Relaxed surfaces of IrAu7Mg8Sn8 (F-43m)

Miller indices refer to the conventional cell with roughly a = 12.8 Å. A slab's termination, or an adsorbate's site, needn't be the most stable one. Unless it was free, the lattice is the bulk crystal's, which may come from another functional.

A (111) slab (7 Au, 1 Ir, 8 Mg and 8 Sn atoms), relaxed in RPBE with the first 8 atoms held:
24
Lattice="9.2614 0 0 -4.6307 8.0206 0 0 0 20.0373" pbc="T T F"
Sn 0 2.67 9.091
Sn -2.319 6.686 9.091
Sn 2.319 6.686 9.091
Sn 4.631 2.674 9.229
Mg 0 0 11.01
Mg 4.631 0.04 10.997
Mg 2.35 3.991 10.997
Mg 6.912 3.991 10.997
Mg 2.34 1.351 7.48
Mg 6.921 1.351 7.48
Mg 0 5.347 7.472
Mg 4.631 5.319 7.48
Au 0 0 8.135
Au 4.631 0.005 8.126
Au 2.319 4.008 8.126
Au 6.942 4.008 8.126
Ir 4.631 2.674 11.885
Au 0 2.684 11.969
Au -2.306 6.679 11.969
Au 2.306 6.679 11.969
Sn 2.479 1.431 12.846
Sn 6.782 1.431 12.846
Sn 4.631 5.158 12.846
Sn 0 5.347 12.992

A (111) slab (7 Au, 1 Ir, 8 Mg and 8 Sn atoms), relaxed in RPBE with the first 12 atoms held:
24
Lattice="9.2614 0 0 -4.6307 8.0206 0 0 0 20.0373" pbc="T T F"
Mg 2.34 1.351 6.23
Mg 6.921 1.351 6.23
Mg 0 5.347 6.222
Mg 4.631 5.319 6.23
Au 0 0 6.885
Au 4.631 0.005 6.876
Au 2.319 4.008 6.876
Au 6.942 4.008 6.876
Sn 0 2.67 7.841
Sn -2.319 6.686 7.841
Sn 2.319 6.686 7.841
Sn 4.631 2.674 7.979
Mg -2.305 4.016 9.76
Mg 2.305 4.016 9.76
Mg 0 8.009 9.76
Mg 0 0 9.867
Ir 4.631 2.674 10.623
Au 0 2.695 10.733
Au -2.297 6.673 10.733
Au 2.297 6.673 10.733
Sn 2.486 1.436 11.582
Sn 6.775 1.436 11.582
Sn 4.631 5.15 11.582
Sn 0 5.347 11.796

A (111) slab with H added as an adsorbate (7 Au, 1 H, 1 Ir, 8 Mg and 8 Sn atoms), relaxed in RPBE with the first 12 atoms held:
25
Lattice="9.2614 0 0 -4.6307 8.0206 0 0 0 20.0373" pbc="T T F"
Mg 2.34 1.351 6.23
Mg 6.921 1.351 6.23
Mg 0 5.347 6.222
Mg 4.631 5.319 6.23
Au 0 0 6.885
Au 4.631 0.005 6.876
Au 2.319 4.008 6.876
Au 6.942 4.008 6.876
Sn 0 2.67 7.841
Sn -2.319 6.686 7.841
Sn 2.319 6.686 7.841
Sn 4.631 2.674 7.979
Mg 0 0.001 9.84
Mg 4.63 0.012 9.812
Mg 2.324 4.004 9.813
Mg 6.936 4.004 9.812
Au 0 2.7 10.748
Au -2.292 6.67 10.746
Au 2.292 6.671 10.745
Ir 4.63 2.674 10.786
Sn 2.409 1.39 11.627
Sn 6.851 1.391 11.625
Sn 4.631 5.24 11.624
Sn 0 5.347 11.793
H 4.624 2.683 12.408

A (111) slab with H added as an adsorbate (7 Au, 1 H, 1 Ir, 8 Mg and 8 Sn atoms), relaxed in RPBE with the first 12 atoms held:
25
Lattice="9.2614 0 0 -4.6307 8.0206 0 0 0 20.0373" pbc="T T F"
Sn 0 5.347 5.795
Sn 2.479 1.431 5.941
Sn 6.782 1.431 5.941
Sn 4.631 5.158 5.941
Au 0 2.684 6.819
Au -2.306 6.679 6.819
Au 2.306 6.679 6.819
Ir 4.631 2.674 6.902
Mg 0 0 7.778
Mg 4.631 0.04 7.791
Mg 2.35 3.991 7.791
Mg 6.912 3.991 7.791
Sn 4.613 2.629 9.566
Sn -0.036 2.65 9.721
Sn -2.312 6.667 9.749
Sn 2.277 6.652 9.697
Au 2.303 3.984 10.69
Au 6.907 3.972 10.711
Au 4.585 7.99 10.673
Au -0.066 7.977 10.822
Mg 2.271 1.348 11.355
Mg 6.883 1.319 11.42
Mg -0.022 5.273 11.406
Mg 4.601 5.296 11.388
H 5.23 0.42 12.365

A (111) slab with H added as an adsorbate (7 Au, 1 H, 1 Ir, 8 Mg and 8 Sn atoms), relaxed in RPBE with the first 12 atoms held:
25
Lattice="9.2614 0 0 -4.6307 8.0206 0 0 0 20.0373" pbc="T T F"
Mg 2.34 1.351 6.23
Mg 6.921 1.351 6.23
Mg 0 5.347 6.222
Mg 4.631 5.319 6.23
Au 0 0 6.885
Au 4.631 0.005 6.876
Au 2.319 4.008 6.876
Au 6.942 4.008 6.876
Sn 0 2.67 7.841
Sn -2.319 6.686 7.841
Sn 2.319 6.686 7.841
Sn 4.631 2.674 7.979
Mg 4.63 0.008 9.819
Mg 2.322 4.006 9.819
Mg 6.938 4.006 9.82
Mg 9.26 -0.001 9.9
Ir 4.63 2.673 10.644
Au -0.001 2.657 10.735
Au -2.33 6.692 10.735
Au 2.328 6.691 10.736
Sn 2.491 1.438 11.675
Sn 6.769 1.438 11.675
Sn 4.63 5.143 11.675
Sn -0.001 5.346 11.659
H -0.004 5.345 13.416

A (111) slab with S added as an adsorbate (7 Au, 1 Ir, 8 Mg, 1 S and 8 Sn atoms), relaxed in RPBE with the first 12 atoms held:
25
Lattice="9.2614 0 0 -4.6307 8.0206 0 0 0 20.0373" pbc="T T F"
Sn 0 5.347 5.795
Sn 2.479 1.431 5.941
Sn 6.782 1.431 5.941
Sn 4.631 5.158 5.941
Au 0 2.684 6.819
Au -2.306 6.679 6.819
Au 2.306 6.679 6.819
Ir 4.631 2.674 6.902
Mg 0 0 7.778
Mg 4.631 0.04 7.791
Mg 2.35 3.991 7.791
Mg 6.912 3.991 7.791
Sn 4.69 2.708 9.503
Sn 2.311 6.681 9.731
Sn 0.131 2.558 9.853
Sn -2.35 6.855 9.853
Au -2.184 4.086 10.477
Au 4.66 0.051 10.699
Au 2.374 4.01 10.699
Au 4.509 7.951 10.778
Mg 0.062 5.383 11.334
Mg 6.778 1.578 11.704
Mg 4.756 5.081 11.704
Mg 3.624 2.092 12.232
S 5.571 3.216 13.254

A (111) slab with S added as an adsorbate (7 Au, 1 Ir, 8 Mg, 1 S and 8 Sn atoms), relaxed in RPBE with the first 12 atoms held:
25
Lattice="9.2614 0 0 -4.6307 8.0206 0 0 0 20.0373" pbc="T T F"
Sn 0 5.347 5.795
Sn 2.479 1.431 5.941
Sn 6.782 1.431 5.941
Sn 4.631 5.158 5.941
Au 0 2.684 6.819
Au -2.306 6.679 6.819
Au 2.306 6.679 6.819
Ir 4.631 2.674 6.902
Mg 0 0 7.778
Mg 4.631 0.04 7.791
Mg 2.35 3.991 7.791
Mg 6.912 3.991 7.791
Sn 4.631 2.702 9.506
Sn -2.357 6.761 9.81
Sn 2.357 6.761 9.81
Sn 0 2.495 9.916
Au -2.26 4.043 10.557
Au 2.26 4.043 10.557
Au 4.631 0.021 10.654
Au 4.631 7.888 10.872
Mg 0 5.37 11.296
Mg 4.631 4.896 11.806
Mg 2.988 1.803 11.979
Mg 6.274 1.803 11.979
S 4.631 2.972 13.439

A (111) slab with S added as an adsorbate (7 Au, 1 Ir, 8 Mg, 1 S and 8 Sn atoms), relaxed in RPBE with the first 12 atoms held:
25
Lattice="9.2614 0 0 -4.6307 8.0206 0 0 0 20.0373" pbc="T T F"
Sn 0 5.347 5.795
Sn 2.479 1.431 5.941
Sn 6.782 1.431 5.941
Sn 4.631 5.158 5.941
Au 0 2.684 6.819
Au -2.306 6.679 6.819
Au 2.306 6.679 6.819
Ir 4.631 2.674 6.902
Mg 0 0 7.778
Mg 4.631 0.04 7.791
Mg 2.35 3.991 7.791
Mg 6.912 3.991 7.791
Sn 4.631 2.658 9.573
Sn -2.37 6.602 9.711
Sn 2.37 6.602 9.711
Sn 0 2.65 9.952
Au 0 7.944 10.355
Au 2.297 3.949 10.811
Au 6.964 3.949 10.811
Au 4.631 8.009 10.778
Mg 4.631 5.265 11.453
Mg 2.61 1.21 11.723
Mg 6.651 1.21 11.723
Mg 0 5.597 11.76
S 4.631 0.062 12.996

A (111) slab (7 Au, 1 Ir, 8 Mg and 8 Sn atoms), relaxed in RPBE with the first 12 atoms held:
24
Lattice="9.2614 0 0 -4.6307 8.0206 0 0 0 20.0373" pbc="T T F"
Sn 0 5.347 5.795
Sn 2.479 1.431 5.941
Sn 6.782 1.431 5.941
Sn 4.631 5.158 5.941
Au 0 2.684 6.819
Au -2.306 6.679 6.819
Au 2.306 6.679 6.819
Ir 4.631 2.674 6.902
Mg 0 0 7.778
Mg 4.631 0.04 7.791
Mg 2.35 3.991 7.791
Mg 6.912 3.991 7.791
Sn 4.632 2.674 9.584
Sn 0.006 2.688 9.757
Sn -2.3 6.682 9.757
Sn 2.308 6.679 9.754
Au 0.005 0.003 10.672
Au 4.634 0.008 10.72
Au -2.316 4.01 10.714
Au 2.325 4.009 10.72
Mg 2.354 1.359 11.401
Mg 6.916 1.359 11.388
Mg 0.005 5.35 11.433
Mg 4.635 5.31 11.388
